Relaxed structures: P63/mmc Zr2N2S(0001) on P63/mmc MoTe2(0001)

1 cell of Zr2N2S(0001) on 1 of MoTe2(0001), with [2-1-10] along [11-20]; the film is strained by −1.8% and −1.8% in the plane and +1.4% along its normal. The learned potential PET-MAD placed the film on the substrate, for up to three pairs of terminations. DFT then relaxed up to 6 Å on each side of the interface, with the rest of the substrate held and the rest of the film rigid, and the same atoms of each slab alone.

The interface (4 Mo, 8 N, 4 S, 8 Te and 8 Zr atoms), relaxed in r2SCAN+rVV10:
32
Lattice="3.5458 0 0 -1.7729 3.0708 0 0 0 67.2" pbc="T T F"
Te 1.768 1.024 7.621
Mo -0.007 2.048 9.411
Te 1.767 1.024 11.204
Te 0 2.047 14.682
Mo 1.773 1.024 16.477
Te 0 2.047 18.273
Te 1.773 1.024 21.802
Mo 0 2.047 23.597
Te 1.773 1.024 25.393
Te 0.004 2.002 28.87
Mo 1.777 0.977 30.667
Te 0.004 2 32.446
N 1.779 3.015 35.222
Zr 0.006 1.991 35.746
S 1.78 0.966 37.64
Zr 0.007 1.988 39.553
N 1.78 3.012 40.017
N 0.007 1.988 41.768
Zr 1.78 3.011 42.238
S 1.78 0.964 44.151
Zr 1.78 3.011 46.063
N 0.007 1.988 46.533
N 1.78 3.011 48.282
Zr 0.007 1.988 48.752
S 1.781 0.964 50.664
Zr 0.007 1.987 52.576
N 1.78 3.011 53.046
N 0.007 1.988 54.794
Zr 1.779 3.012 55.257
S 1.779 0.966 57.161
Zr 1.78 3.019 59.043
N 0.007 1.996 59.615

The strained slab of P63/mmc Zr2N2S(0001) alone (8 N, 4 S and 8 Zr atoms), relaxed in r2SCAN+rVV10:
20
Lattice="3.5458 0 0 -1.7729 3.0708 0 0 0 38.4" pbc="T T F"
N 1.783 3.004 6.995
Zr 0.01 1.981 7.545
S 1.783 0.957 9.434
Zr 0.009 1.98 11.339
N 1.782 3.004 11.809
N 0.009 1.98 13.556
Zr 1.782 3.004 14.027
S 1.782 0.957 15.939
Zr 1.782 3.004 17.852
N 0.009 1.98 18.322
N 1.782 3.004 20.07
Zr 0.009 1.98 20.54
S 1.783 0.957 22.452
Zr 0.009 1.98 24.365
N 1.782 3.004 24.835
N 0.009 1.98 26.583
Zr 1.781 3.005 27.045
S 1.781 0.959 28.95
Zr 1.782 3.012 30.831
N 0.009 1.989 31.403
